Relaxed structures from a DFT study of the MnP-type PtSi(010) / 3 O atoms per nm² / MnP-type PtSi(010) junction

They can include metastable forms and reference structures, such as a clean host or a free molecule. Learned potentials proposed many of the starting structures, and made any amorphous part.

The stack (O2Pt57Si57), relaxed in r2SCAN under constraints:
116
Lattice="8.1829 0 0 0.4734 8.1692 0 0 0 39" pbc="T T F"
Pt 1.628 0.217 6.5
Pt 7.396 1.799 6.5
Si 4.985 1.96 6.5
Si 1.607 2.633 6.5
Pt 5.956 4.301 6.5
Pt 3.541 5.884 6.5
Si 1.13 6.044 6.5
Si 5.935 6.717 6.5
Si 0 0 8.305
Pt 5.772 0.16 8.305
Pt 3.357 1.743 8.305
Si 7.706 3.412 8.305
Si 4.328 4.084 8.305
Pt 1.917 4.245 8.305
Pt 7.685 5.827 8.305
Si 3.852 7.496 8.305
Pt 1.628 0.217 10.11
Pt 7.396 1.799 10.11
Si 4.985 1.96 10.11
Si 1.607 2.633 10.11
Pt 5.956 4.301 10.11
Pt 3.541 5.884 10.11
Si 1.13 6.044 10.11
Si 5.935 6.717 10.11
Pt 5.769 0.164 11.911
Pt 3.35 1.743 11.916
Si 7.707 3.432 11.886
Si 4.317 4.093 11.911
Pt 1.904 4.251 11.887
Pt 7.683 5.846 11.943
Si 3.858 7.498 11.902
Si 0.478 8.166 11.931
Pt 7.461 1.826 13.646
Pt 1.622 0.175 13.738
Si 5.036 1.96 13.685
Si 1.625 2.605 13.675
Pt 5.937 4.288 13.717
Pt 3.555 5.903 13.67
Si 5.921 6.715 13.739
Si 1.108 6.063 13.799
Pt 1.895 4.258 15.344
Pt 5.741 0.223 15.413
Pt 3.369 1.776 15.396
Si 7.742 3.534 15.419
Pt 7.563 5.921 15.529
Si 4.34 4.149 15.614
Si 3.9 7.493 15.555
Si 0.519 8.03 15.668
Pt 7.507 1.783 16.991
Si 5.092 1.941 17.147
Si 1.648 2.626 17.153
Pt 3.446 5.883 17.212
Pt 1.771 0.216 17.3
Pt 6.093 4.256 17.429
Si 6.866 6.397 17.849
O 5.822 7.393 18.583
Si 7.843 3.359 18.841
O 8.114 6.725 18.81
Si 4.222 7.56 18.837
Pt 3.558 1.781 18.915
Pt 1.942 4.171 18.896
Si 1.547 6.566 18.863
Si 4.44 4.107 19.111
Pt 1.744 0.152 20.432
Pt 3.532 5.885 20.483
Si 5.16 2.057 20.634
Si 1.652 2.564 20.597
Pt 7.503 1.841 20.662
Si 4.433 4.103 21.892
Si 0.508 7.955 21.99
Si 4.018 7.442 22.167
Pt 5.812 0.199 22.291
Pt 3.384 1.684 22.321
Si 7.804 3.471 22.316
Pt 1.981 4.225 22.344
Pt 7.676 5.863 22.423
Pt 5.922 4.206 23.827
Pt 1.639 0.127 23.949
Si 5.069 1.894 24.024
Si 1.68 2.566 24.015
Si 1.212 6.006 23.975
Si 5.969 6.671 23.965
Pt 7.512 1.8 24.117
Pt 3.62 5.89 24.095
Si 4.394 4.048 25.741
Pt 5.811 0.13 25.797
Pt 3.386 1.706 25.804
Si 7.753 3.407 25.836
Pt 1.965 4.212 25.816
Pt 7.712 5.793 25.763
Si 3.899 7.477 25.832
Si 0.527 8.118 25.764
Pt 1.667 0.172 27.595
Pt 7.435 1.754 27.595
Si 5.025 1.915 27.595
Si 1.646 2.588 27.595
Pt 5.995 4.257 27.595
Pt 3.581 5.839 27.595
Si 1.17 6 27.595
Si 5.974 6.673 27.595
Pt 5.812 0.116 29.4
Pt 3.397 1.698 29.4
Si 7.746 3.367 29.4
Si 4.368 4.04 29.4
Pt 1.957 4.2 29.4
Pt 7.725 5.783 29.4
Si 3.891 7.451 29.4
Si 0.513 8.124 29.4
Pt 1.667 0.172 31.205
Pt 7.435 1.754 31.205
Si 5.025 1.915 31.205
Si 1.646 2.588 31.205
Pt 5.995 4.257 31.205
Pt 3.581 5.839 31.205
Si 1.17 6 31.205
Si 5.974 6.673 31.205

The stack (O2Pt58Si58), relaxed in r2SCAN under constraints:
118
Lattice="8.1829 0 0 0.4734 8.1692 0 0 0 39" pbc="T T F"
Pt 1.628 0.217 6.5
Pt 7.396 1.799 6.5
Si 4.985 1.96 6.5
Si 1.607 2.633 6.5
Pt 5.956 4.301 6.5
Pt 3.541 5.884 6.5
Si 1.13 6.044 6.5
Si 5.935 6.717 6.5
Si 0 0 8.305
Pt 5.772 0.16 8.305
Pt 3.357 1.743 8.305
Si 7.706 3.412 8.305
Si 4.328 4.084 8.305
Pt 1.917 4.245 8.305
Pt 7.685 5.827 8.305
Si 3.852 7.496 8.305
Pt 1.628 0.217 10.11
Pt 7.396 1.799 10.11
Si 4.985 1.96 10.11
Si 1.607 2.633 10.11
Pt 5.956 4.301 10.11
Pt 3.541 5.884 10.11
Si 1.13 6.044 10.11
Si 5.935 6.717 10.11
Pt 5.757 0.159 11.917
Pt 3.359 1.754 11.918
Si 7.699 3.406 11.923
Si 4.306 4.086 11.89
Pt 1.901 4.242 11.911
Pt 7.691 5.836 11.915
Si 3.845 7.495 11.922
Si 8.636 8.167 11.89
Pt 1.605 0.192 13.647
Pt 5.938 4.274 13.638
Pt 7.417 1.797 13.721
Si 1.611 2.609 13.705
Pt 3.561 5.903 13.732
Si 5.951 6.7 13.714
Si 5 1.967 13.758
Si 1.128 6.062 13.765
Pt 3.319 1.813 15.433
Pt 1.867 4.267 15.399
Pt 7.622 5.887 15.43
Pt 5.756 0.204 15.456
Si 7.702 3.471 15.514
Si 4.315 4.026 15.523
Si 3.868 7.586 15.494
Si 8.647 8.096 15.574
Si 5.873 6.686 17.115
Pt 1.689 0.266 17.193
Si 1.633 2.684 17.202
Pt 6.017 4.346 17.231
Pt 3.55 5.934 17.152
Pt 7.467 1.874 17.27
Si 7.752 3.707 18.839
Si 4.327 4.01 18.845
O 5.735 7.353 18.753
Si 0.082 0.217 18.927
Pt 3.335 1.807 18.935
Si 3.914 7.577 18.87
Pt 1.877 4.295 18.976
O 8.021 6.879 19.397
Si 6.453 6.723 20.234
Pt 7.446 1.897 20.444
Si 1.118 6.046 20.436
Si 5.043 1.956 20.556
Pt 6.014 4.419 20.553
Pt 3.552 5.913 20.582
Si 1.712 2.624 20.667
Pt 1.696 0.219 20.785
Pt 5.871 0.111 22.065
Si 7.78 3.394 22.341
Si 4.016 7.466 22.321
Si 4.427 4.076 22.354
Pt 7.808 5.804 22.372
Si 0.539 8.134 22.448
Pt 3.474 1.716 22.506
Pt 2.02 4.209 22.477
Si 6.045 6.711 24.046
Pt 7.494 1.736 24.11
Si 5.116 1.951 24.201
Si 1.699 2.582 24.187
Pt 6.083 4.276 24.168
Pt 3.671 5.874 24.157
Si 1.249 6.016 24.169
Pt 1.727 0.171 24.259
Pt 5.865 0.116 25.899
Pt 3.473 1.724 25.996
Si 7.801 3.373 25.954
Si 4.443 4.067 25.967
Pt 2.021 4.21 25.959
Pt 7.802 5.799 25.977
Si 3.971 7.46 25.97
Si 0.557 8.129 26
Pt 1.744 0.179 27.768
Pt 7.512 1.761 27.768
Si 5.101 1.922 27.768
Si 1.723 2.595 27.768
Pt 6.072 4.263 27.768
Pt 3.657 5.846 27.768
Si 1.247 6.006 27.768
Si 6.051 6.679 27.768
Pt 5.888 0.123 29.573
Pt 3.474 1.705 29.573
Si 7.823 3.374 29.573
Si 4.444 4.047 29.573
Pt 2.034 4.207 29.573
Pt 7.802 5.79 29.573
Si 3.968 7.458 29.573
Si 0.589 8.131 29.573
Pt 1.744 0.179 31.378
Pt 7.512 1.761 31.378
Si 5.101 1.922 31.378
Si 1.723 2.595 31.378
Pt 6.072 4.263 31.378
Pt 3.657 5.846 31.378
Si 1.247 6.006 31.378
Si 6.051 6.679 31.378

The stack (O2Pt57Si57), relaxed in r2SCAN under constraints:
116
Lattice="8.1829 0 0 0.4734 8.1692 0 0 0 39" pbc="T T F"
Pt 1.628 0.217 6.5
Pt 7.396 1.799 6.5
Si 4.985 1.96 6.5
Si 1.607 2.633 6.5
Pt 5.956 4.301 6.5
Pt 3.541 5.884 6.5
Si 1.13 6.044 6.5
Si 5.935 6.717 6.5
Si 0 0 8.305
Pt 5.772 0.16 8.305
Pt 3.357 1.743 8.305
Si 7.706 3.412 8.305
Si 4.328 4.084 8.305
Pt 1.917 4.245 8.305
Pt 7.685 5.827 8.305
Si 3.852 7.496 8.305
Pt 1.628 0.217 10.11
Pt 7.396 1.799 10.11
Si 4.985 1.96 10.11
Si 1.607 2.633 10.11
Pt 5.956 4.301 10.11
Pt 3.541 5.884 10.11
Si 1.13 6.044 10.11
Si 5.935 6.717 10.11
Si 8.172 0.014 11.911
Pt 5.754 0.168 11.878
Pt 3.356 1.767 11.949
Si 7.707 3.416 11.908
Si 4.321 4.085 11.916
Pt 1.9 4.25 11.907
Pt 7.681 5.84 11.922
Si 3.837 7.516 11.9
Pt 1.629 0.239 13.722
Pt 7.404 1.805 13.688
Si 1.592 2.643 13.725
Pt 5.958 4.283 13.714
Pt 3.528 5.885 13.674
Si 1.128 6.063 13.719
Si 5.921 6.689 13.657
Si 4.97 1.969 13.771
Pt 5.736 0.134 15.357
Si 3.832 7.578 15.435
Si 8.159 0.011 15.549
Si 4.344 4.052 15.54
Pt 7.709 5.824 15.532
Si 7.698 3.377 15.582
Pt 1.876 4.209 15.553
Pt 3.379 1.802 15.7
Pt 3.617 5.845 17.009
Si 5.96 6.574 17.137
Pt 7.493 1.685 17.237
Pt 6.04 4.182 17.199
Pt 1.685 0.066 17.258
Si 1.568 2.49 17.284
Si 1.189 6.01 17.252
Si 5.024 2.073 17.494
Pt 5.735 0.06 18.745
O 2.002 3.12 18.745
O 0.633 5.596 18.744
Si 3.944 7.503 18.745
Si 5.024 2.072 19.997
Pt 1.685 0.065 20.231
Si 1.567 2.49 20.205
Si 1.189 6.01 20.238
Pt 7.493 1.684 20.253
Pt 6.04 4.181 20.291
Si 5.96 6.573 20.351
Pt 3.617 5.844 20.48
Pt 3.378 1.8 21.79
Si 8.159 0.01 21.941
Si 7.697 3.376 21.908
Si 4.344 4.051 21.949
Pt 1.876 4.208 21.936
Pt 7.708 5.824 21.957
Pt 5.735 0.134 22.132
Si 3.832 7.577 22.054
Si 4.97 1.968 23.719
Pt 1.629 0.238 23.767
Pt 7.404 1.804 23.801
Si 1.591 2.642 23.764
Pt 5.958 4.282 23.774
Pt 3.528 5.884 23.815
Si 1.128 6.062 23.77
Si 5.921 6.688 23.831
Pt 3.355 1.765 25.541
Si 8.172 0.012 25.578
Pt 5.754 0.166 25.611
Si 7.707 3.414 25.582
Si 4.321 4.084 25.572
Pt 1.9 4.248 25.582
Pt 7.681 5.838 25.567
Si 3.836 7.514 25.589
Pt 1.627 0.215 27.379
Pt 7.396 1.797 27.379
Si 4.985 1.958 27.379
Si 1.606 2.631 27.379
Pt 5.956 4.299 27.379
Pt 3.541 5.882 27.379
Si 1.13 6.042 27.379
Si 5.935 6.715 27.379
Pt 5.772 0.159 29.184
Pt 3.357 1.741 29.184
Si 7.706 3.41 29.184
Si 4.328 4.082 29.184
Pt 1.917 4.243 29.184
Pt 7.685 5.826 29.184
Si 3.851 7.494 29.184
Si 0.473 8.167 29.184
Pt 1.627 0.215 30.989
Pt 7.396 1.797 30.989
Si 4.985 1.958 30.989
Si 1.606 2.631 30.989
Pt 5.956 4.299 30.989
Pt 3.541 5.882 30.989
Si 1.13 6.042 30.989
Si 5.935 6.715 30.989

The stack (O2Pt56Si56), relaxed in r2SCAN under constraints:
114
Lattice="8.1829 0 0 0.4734 8.1692 0 0 0 39" pbc="T T F"
Pt 1.628 0.217 6.5
Pt 7.396 1.799 6.5
Si 4.985 1.96 6.5
Si 1.607 2.633 6.5
Pt 5.956 4.301 6.5
Pt 3.541 5.884 6.5
Si 1.13 6.044 6.5
Si 5.935 6.717 6.5
Si 0 0 8.305
Pt 5.772 0.16 8.305
Pt 3.357 1.743 8.305
Si 7.706 3.412 8.305
Si 4.328 4.084 8.305
Pt 1.917 4.245 8.305
Pt 7.685 5.827 8.305
Si 3.852 7.496 8.305
Pt 1.628 0.217 10.11
Pt 7.396 1.799 10.11
Si 4.985 1.96 10.11
Si 1.607 2.633 10.11
Pt 5.956 4.301 10.11
Pt 3.541 5.884 10.11
Si 1.13 6.044 10.11
Si 5.935 6.717 10.11
Si 0.004 0.006 11.934
Pt 5.759 0.172 11.875
Si 7.707 3.436 11.883
Si 4.332 4.09 11.934
Pt 1.905 4.256 11.875
Si 3.852 7.52 11.883
Pt 3.347 1.756 11.955
Pt 7.675 5.841 11.955
Pt 7.409 1.822 13.62
Pt 3.555 5.907 13.62
Si 1.596 2.614 13.667
Si 5.924 6.698 13.667
Pt 1.619 0.206 13.787
Si 4.974 1.964 13.759
Pt 5.947 4.291 13.787
Si 1.119 6.049 13.759
Pt 5.755 0.142 15.393
Pt 1.9 4.226 15.393
Si 7.695 3.425 15.513
Si 3.84 7.51 15.513
Pt 3.368 1.744 15.65
Si 4.37 4.023 15.644
Pt 7.696 5.828 15.65
Si 0.515 8.108 15.644
Pt 7.512 1.697 17.061
Si 1.538 2.51 17.136
Pt 3.658 5.782 17.061
Si 5.867 6.594 17.136
Si 5.129 1.982 17.276
Si 1.274 6.066 17.276
Pt 1.823 0.146 17.417
Pt 6.151 4.231 17.417
O 1.852 3.306 18.49
O 6.18 7.39 18.49
Pt 5.733 2.381 19.564
Pt 1.879 6.465 19.564
Si 2.428 0.545 19.704
Si 6.756 4.629 19.704
Si 6.018 0.017 19.844
Si 2.164 4.102 19.844
Pt 8.227 0.83 19.92
Pt 4.372 4.914 19.92
Pt 4.189 0.783 21.33
Si 7.515 2.588 21.336
Pt 0.334 4.868 21.33
Si 3.66 6.673 21.336
Si 4.19 3.186 21.467
Si 8.518 7.271 21.467
Pt 1.802 2.385 21.587
Pt 6.13 6.47 21.587
Si 2.582 0.563 23.222
Pt 5.938 2.321 23.194
Si 6.91 4.647 23.222
Pt 2.083 6.406 23.194
Si 2.106 3.998 23.314
Si 6.434 8.082 23.314
Pt 0.147 0.705 23.36
Pt 4.475 4.79 23.36
Pt 4.209 0.771 25.025
Si 7.552 2.521 25.046
Pt 0.354 4.856 25.025
Si 3.698 6.606 25.046
Pt 1.797 2.355 25.105
Si 4.178 3.176 25.097
Pt 6.125 6.44 25.105
Si 8.506 7.261 25.097
Si 2.571 0.567 26.87
Pt 0.161 0.728 26.87
Pt 5.929 2.31 26.87
Si 2.095 3.979 26.87
Si 6.899 4.652 26.87
Pt 4.489 4.813 26.87
Pt 2.074 6.395 26.87
Si 6.423 8.064 26.87
Pt 4.199 0.784 28.675
Pt 1.784 2.367 28.675
Si 7.557 2.527 28.675
Si 4.178 3.2 28.675
Pt 0.344 4.869 28.675
Pt 6.112 6.451 28.675
Si 3.702 6.612 28.675
Si 8.506 7.285 28.675
Si 2.571 0.567 30.48
Pt 0.161 0.728 30.48
Pt 5.929 2.31 30.48
Si 2.095 3.979 30.48
Si 6.899 4.652 30.48
Pt 4.489 4.813 30.48
Pt 2.074 6.395 30.48
Si 6.423 8.064 30.48

The stack (O2Pt58Si58), relaxed in r2SCAN under constraints:
118
Lattice="8.1829 0 0 0.4734 8.1692 0 0 0 39" pbc="T T F"
Pt 1.628 0.217 6.5
Pt 7.396 1.799 6.5
Si 4.985 1.96 6.5
Si 1.607 2.633 6.5
Pt 5.956 4.301 6.5
Pt 3.541 5.884 6.5
Si 1.13 6.044 6.5
Si 5.935 6.717 6.5
Si 0 0 8.305
Pt 5.772 0.16 8.305
Pt 3.357 1.743 8.305
Si 7.706 3.412 8.305
Si 4.328 4.084 8.305
Pt 1.917 4.245 8.305
Pt 7.685 5.827 8.305
Si 3.852 7.496 8.305
Pt 1.628 0.217 10.11
Pt 7.396 1.799 10.11
Si 4.985 1.96 10.11
Si 1.607 2.633 10.11
Pt 5.956 4.301 10.11
Pt 3.541 5.884 10.11
Si 1.13 6.044 10.11
Si 5.935 6.717 10.11
Si 8.171 0.016 11.91
Pt 5.755 0.159 11.913
Pt 3.361 1.761 11.888
Si 7.709 3.421 11.907
Si 4.319 4.1 11.919
Pt 7.681 5.843 11.899
Si 3.826 7.496 11.924
Pt 1.902 4.244 11.957
Pt 1.621 0.238 13.701
Pt 7.413 1.814 13.703
Si 5.007 1.989 13.665
Pt 5.978 4.305 13.716
Si 1.129 6.08 13.693
Si 5.908 6.695 13.695
Si 1.595 2.681 13.802
Pt 3.511 5.863 13.755
Pt 5.698 0.15 15.398
Pt 3.38 1.807 15.386
Si 4.289 4.095 15.528
Pt 7.732 5.904 15.501
Si 3.818 7.565 15.468
Si 8.161 0.041 15.55
Si 7.698 3.424 15.554
Pt 1.851 4.22 15.762
Pt 7.385 1.681 17.131
Pt 6.077 4.331 17.175
Pt 3.633 5.902 17.16
Si 5.96 6.733 17.242
Pt 1.667 0.168 17.263
Si 4.996 2.145 17.318
Si 1.219 6.156 17.289
Si 1.509 2.617 17.514
Pt 5.706 0.145 18.928
Pt 3.305 1.755 18.928
O 0.778 3.438 18.928
Si 7.553 4.446 18.928
O 0.521 5.829 18.928
Si 3.912 7.497 18.928
Si 1.509 2.617 20.342
Si 4.996 2.144 20.538
Pt 1.667 0.167 20.593
Si 1.219 6.156 20.568
Si 5.96 6.732 20.614
Pt 7.385 1.681 20.726
Pt 6.077 4.33 20.682
Pt 3.633 5.901 20.696
Pt 1.851 4.22 22.095
Si 8.161 0.04 22.306
Si 7.698 3.424 22.303
Si 4.289 4.095 22.328
Pt 7.732 5.903 22.356
Si 3.819 7.565 22.388
Pt 5.698 0.149 22.458
Pt 3.381 1.806 22.471
Si 1.596 2.68 24.054
Pt 5.978 4.304 24.139
Pt 3.511 5.863 24.101
Pt 1.621 0.237 24.154
Pt 7.414 1.814 24.153
Si 5.008 1.988 24.191
Si 1.13 6.078 24.162
Si 5.909 6.695 24.161
Si 8.173 0.015 25.946
Pt 5.756 0.157 25.943
Si 7.71 3.42 25.949
Si 4.32 4.099 25.936
Pt 1.904 4.243 25.899
Si 3.827 7.495 25.932
Pt 3.362 1.76 25.969
Pt 7.683 5.842 25.957
Pt 1.629 0.216 27.746
Pt 7.397 1.798 27.746
Si 4.987 1.959 27.746
Si 1.608 2.632 27.746
Pt 5.957 4.3 27.746
Pt 3.543 5.883 27.746
Si 1.132 6.043 27.746
Si 5.936 6.716 27.746
Pt 5.774 0.159 29.551
Pt 3.359 1.742 29.551
Si 7.708 3.411 29.551
Si 4.33 4.083 29.551
Pt 1.919 4.244 29.551
Pt 7.687 5.826 29.551
Si 3.853 7.495 29.551
Si 0.475 8.168 29.551
Pt 1.629 0.216 31.356
Pt 7.397 1.798 31.356
Si 4.987 1.959 31.356
Si 1.608 2.632 31.356
Pt 5.957 4.3 31.356
Pt 3.543 5.883 31.356
Si 1.132 6.043 31.356
Si 5.936 6.716 31.356

The stack (O2Pt59Si59), relaxed in r2SCAN under constraints:
120
Lattice="8.1829 0 0 0.4734 8.1692 0 0 0 39" pbc="T T F"
Pt 1.628 0.217 6.5
Pt 7.396 1.799 6.5
Si 4.985 1.96 6.5
Si 1.607 2.633 6.5
Pt 5.956 4.301 6.5
Pt 3.541 5.884 6.5
Si 1.13 6.044 6.5
Si 5.935 6.717 6.5
Si 0 0 8.305
Pt 5.772 0.16 8.305
Pt 3.357 1.743 8.305
Si 7.706 3.412 8.305
Si 4.328 4.084 8.305
Pt 1.917 4.245 8.305
Pt 7.685 5.827 8.305
Si 3.852 7.496 8.305
Pt 1.628 0.217 10.11
Pt 7.396 1.799 10.11
Si 4.985 1.96 10.11
Si 1.607 2.633 10.11
Pt 5.956 4.301 10.11
Pt 3.541 5.884 10.11
Si 1.13 6.044 10.11
Si 5.935 6.717 10.11
Si 8.162 0.009 11.898
Pt 3.35 1.754 11.879
Si 7.693 3.398 11.935
Si 4.305 4.09 11.881
Pt 7.684 5.846 11.861
Si 3.85 7.496 11.92
Pt 5.758 0.16 11.995
Pt 1.902 4.246 11.951
Pt 5.95 4.311 13.609
Si 1.159 6.062 13.638
Pt 1.619 0.212 13.667
Si 5.01 1.977 13.664
Pt 7.394 1.784 13.817
Si 1.595 2.639 13.759
Pt 3.547 5.893 13.758
Si 5.929 6.763 13.835
Pt 7.718 5.842 15.319
Pt 3.372 1.783 15.373
Si 4.305 4.074 15.439
Si 3.867 7.526 15.544
Si 8.179 0.006 15.564
Si 7.702 3.429 15.551
Pt 1.912 4.256 15.602
Pt 5.741 0.119 15.828
Pt 5.904 4.275 17.126
Pt 1.73 0.206 17.217
Si 1.179 6.088 17.201
Pt 7.47 1.778 17.276
Si 4.994 1.978 17.302
Si 1.617 2.616 17.392
Pt 3.592 5.944 17.397
Si 5.944 6.723 17.601
Pt 7.703 5.531 18.744
Pt 3.412 1.896 19.107
Si 7.783 3.251 19.096
Si 4.339 4.231 19.117
Pt 1.915 4.294 19.176
O 5.557 7.518 19.195
Si 3.773 7.673 19.182
O 7.952 7.348 19.974
Si 6.406 6.961 20.627
Si 1.014 6.439 20.802
Si 5.012 2.147 20.925
Pt 5.946 4.604 20.851
Pt 3.38 6.033 20.919
Si 1.62 2.785 20.987
Pt 1.799 0.42 21.06
Pt 7.446 2.016 21.079
Pt 5.755 0.278 22.489
Si 4.362 4.307 22.648
Si 0.056 0.224 22.72
Si 7.726 3.659 22.723
Pt 7.755 6.034 22.75
Si 3.909 7.664 22.65
Pt 3.442 1.97 22.846
Pt 1.923 4.403 22.789
Si 5.966 6.924 24.421
Pt 7.425 1.965 24.462
Si 1.636 2.806 24.527
Pt 6.009 4.5 24.514
Pt 3.597 6.068 24.492
Si 1.193 6.242 24.527
Pt 1.682 0.397 24.568
Si 5.045 2.182 24.565
Si 0.026 0.185 26.324
Pt 5.8 0.336 26.254
Pt 3.402 1.937 26.344
Si 7.733 3.593 26.301
Si 4.367 4.285 26.316
Pt 1.952 4.428 26.309
Pt 7.731 6.023 26.319
Si 3.9 7.673 26.306
Pt 1.673 0.398 28.114
Pt 7.441 1.981 28.114
Si 5.03 2.141 28.114
Si 1.652 2.814 28.114
Pt 6.001 4.483 28.114
Pt 3.586 6.065 28.114
Si 1.175 6.226 28.114
Si 5.98 6.899 28.114
Si 0.045 0.181 29.919
Pt 5.817 0.342 29.919
Pt 3.402 1.925 29.919
Si 7.752 3.593 29.919
Si 4.373 4.266 29.919
Pt 1.962 4.427 29.919
Pt 7.731 6.009 29.919
Si 3.897 7.678 29.919
Pt 1.673 0.398 31.724
Pt 7.441 1.981 31.724
Si 5.03 2.141 31.724
Si 1.652 2.814 31.724
Pt 6.001 4.483 31.724
Pt 3.586 6.065 31.724
Si 1.175 6.226 31.724
Si 5.98 6.899 31.724

One of the parted halves (O2Pt30Si31), relaxed in r2SCAN with the first 24 atoms held:
63
Lattice="8.1829 0 0 0.4734 8.1692 0 0 0 39" pbc="T T F"
Pt 1.628 0.217 6.5
Pt 7.396 1.799 6.5
Si 4.985 1.96 6.5
Si 1.607 2.633 6.5
Pt 5.956 4.301 6.5
Pt 3.541 5.884 6.5
Si 1.13 6.044 6.5
Si 5.935 6.717 6.5
Si 0 0 8.305
Pt 5.772 0.16 8.305
Pt 3.357 1.743 8.305
Si 7.706 3.412 8.305
Si 4.328 4.084 8.305
Pt 1.917 4.245 8.305
Pt 7.685 5.827 8.305
Si 3.852 7.496 8.305
Pt 1.628 0.217 10.11
Pt 7.396 1.799 10.11
Si 4.985 1.96 10.11
Si 1.607 2.633 10.11
Pt 5.956 4.301 10.11
Pt 3.541 5.884 10.11
Si 1.13 6.044 10.11
Si 5.935 6.717 10.11
Pt 3.346 1.739 11.89
Si 7.701 3.396 11.926
Si 4.278 4.077 11.85
Pt 1.901 4.264 11.944
Pt 7.687 5.848 11.887
Si 8.63 8.162 11.883
Pt 5.752 0.15 11.954
Si 3.838 7.464 11.968
Pt 5.933 4.274 13.532
Pt 1.609 0.182 13.611
Si 5.009 1.955 13.682
Si 1.615 2.591 13.696
Si 1.151 6.042 13.74
Pt 7.412 1.769 13.763
Si 5.913 6.737 13.786
Pt 3.574 5.93 13.912
Pt 3.379 1.728 15.416
Si 7.704 3.486 15.439
Si 4.331 4.073 15.413
Pt 1.879 4.201 15.402
Pt 7.584 5.857 15.354
Si 8.633 8.059 15.489
Pt 5.75 0.151 15.69
Si 3.903 7.433 15.791
Pt 1.624 0.187 17.107
Pt 7.462 1.842 17.115
Si 1.605 2.602 17.208
Pt 5.98 4.286 17.176
Si 5.015 1.938 17.31
Si 6.364 6.677 17.521
Pt 4.071 6.297 18.008
Si 7.888 3.785 18.544
Pt 1.842 4.626 18.51
Si 0.989 6.824 18.647
O 7.529 7.041 18.645
Pt 3.234 2.034 18.834
Si 4.227 4.129 18.888
Si 3.187 7.978 19.36
O 1.71 7.503 20.01

One of the parted halves (Pt28Si27), relaxed in r2SCAN with the first 24 atoms held:
55
Lattice="8.1829 0 0 0.4734 8.1692 0 0 0 39" pbc="T T F"
Pt 1.528 0.214 27.741
Pt 7.296 1.797 27.741
Si 4.886 1.958 27.741
Si 1.507 2.63 27.741
Pt 5.856 4.299 27.741
Pt 3.442 5.881 27.741
Si 1.031 6.042 27.741
Si 5.836 6.715 27.741
Pt 5.673 0.158 29.547
Pt 3.258 1.741 29.547
Si 7.607 3.409 29.547
Si 4.229 4.082 29.547
Pt 1.818 4.243 29.547
Pt 7.586 5.825 29.547
Si 3.752 7.494 29.547
Si 8.557 8.167 29.547
Pt 1.528 0.214 31.352
Pt 7.296 1.797 31.352
Si 4.886 1.958 31.352
Si 1.507 2.63 31.352
Pt 5.856 4.299 31.352
Pt 3.442 5.881 31.352
Si 1.031 6.042 31.352
Si 5.836 6.715 31.352
Si 4.994 2.006 20.647
Si 1.442 2.619 20.565
Si 5.8 6.557 20.595
Pt 1.688 0.225 20.739
Pt 7.416 1.718 20.816
Pt 5.929 4.188 20.791
Pt 3.573 5.919 20.763
Si 8.603 8.032 22.18
Pt 5.624 0.113 22.301
Si 7.644 3.479 22.321
Si 4.191 4.129 22.338
Pt 1.775 4.259 22.384
Pt 7.561 5.881 22.426
Si 3.707 7.552 22.353
Pt 3.315 1.81 22.477
Pt 7.335 1.811 24.133
Si 1.508 2.626 24.112
Si 1.039 6.056 24.109
Si 5.848 6.703 24.113
Pt 1.518 0.201 24.161
Si 4.93 1.965 24.182
Pt 5.842 4.276 24.225
Pt 3.451 5.891 24.161
Pt 5.665 0.16 25.915
Si 7.604 3.41 25.938
Pt 1.793 4.246 25.927
Pt 7.587 5.846 25.947
Si 3.749 7.502 25.948
Si 8.548 8.168 25.942
Pt 3.247 1.753 25.96
Si 4.2 4.084 25.965

One of the parted halves (O2Pt28Si27), relaxed in r2SCAN with the first 24 atoms held:
57
Lattice="8.1829 0 0 0.4734 8.1692 0 0 0 39" pbc="T T F"
Pt 1.628 0.217 6.5
Pt 7.396 1.799 6.5
Si 4.985 1.96 6.5
Si 1.607 2.633 6.5
Pt 5.956 4.301 6.5
Pt 3.541 5.884 6.5
Si 1.13 6.044 6.5
Si 5.935 6.717 6.5
Si 0 0 8.305
Pt 5.772 0.16 8.305
Pt 3.357 1.743 8.305
Si 7.706 3.412 8.305
Si 4.328 4.084 8.305
Pt 1.917 4.245 8.305
Pt 7.685 5.827 8.305
Si 3.852 7.496 8.305
Pt 1.628 0.217 10.11
Pt 7.396 1.799 10.11
Si 4.985 1.96 10.11
Si 1.607 2.633 10.11
Pt 5.956 4.301 10.11
Pt 3.541 5.884 10.11
Si 1.13 6.044 10.11
Si 5.935 6.717 10.11
Pt 5.768 0.142 11.93
Pt 3.352 1.771 11.878
Si 7.71 3.417 11.891
Si 4.301 4.066 11.878
Pt 1.89 4.248 11.922
Pt 7.711 5.841 11.941
Si 3.828 7.531 11.885
Si 0.014 0.011 11.962
Pt 7.445 1.806 13.633
Pt 5.919 4.247 13.627
Pt 3.561 5.884 13.62
Pt 1.7 0.199 13.689
Si 5.015 1.95 13.679
Si 1.58 2.609 13.734
Si 5.923 6.697 13.724
Si 1.16 6.142 13.799
Pt 7.6 5.813 15.298
Pt 1.927 4.277 15.424
Si 3.847 7.494 15.436
Pt 3.428 1.78 15.489
Si 7.729 3.475 15.471
Si 4.319 4.115 15.496
Pt 5.713 0.062 15.551
Pt 1.589 0.027 16.825
Pt 7.548 1.628 16.891
Si 1.563 2.42 17.024
Si 8.115 7.322 17.04
Pt 5.932 3.951 17.09
Pt 3.878 5.911 17.088
Si 5.136 1.782 17.296
Si 5.552 7.321 17.821
O 7.075 6.868 18.298
O 4.742 0.659 18.47
